Relaxed structures: P42/mnm SnO2(100) on Pmc21 ScAlN2(010) [wurtzite (10-10)]

1 cell of SnO2(100) on 1 of ScAlN2(010), with [001] along [100]; the film is strained by +3.8% and +3.6% in the plane and −4.7% along its normal. The learned potential PET-MAD placed the film on the substrate, for up to three pairs of terminations. DFT then relaxed up to 6 Å on each side of the interface, with the rest of the substrate held and the rest of the film rigid, and the same atoms of each slab alone.

The strained slab of P42/mnm SnO2(100) alone (16 O and 8 Sn atoms), relaxed in r2SCAN+rVV10:
24
Lattice="3.3217 0 0 0 4.9339 0 0 0 32" pbc="T T F"
O 1.649 4.026 7.042
Sn 3.31 4.6 8.05
O 1.65 0.778 8.912
O 3.311 3.144 9.451
Sn 1.65 2.208 10.35
O 3.311 1.285 11.253
O 1.65 3.761 11.692
Sn 3.311 4.674 12.603
O 1.649 0.642 13.527
O 3.311 3.108 13.944
Sn 1.65 2.208 14.868
O 3.312 1.305 15.79
O 1.65 3.773 16.21
Sn 3.311 4.674 17.133
O 1.649 0.642 18.057
O 3.311 3.108 18.474
Sn 1.65 2.208 19.398
O 3.311 1.294 20.31
O 1.65 3.752 20.755
Sn 3.311 4.675 21.659
O 1.649 0.671 22.559
O 3.313 3.24 23.094
Sn 1.649 2.136 23.959
O 3.311 1.568 24.97
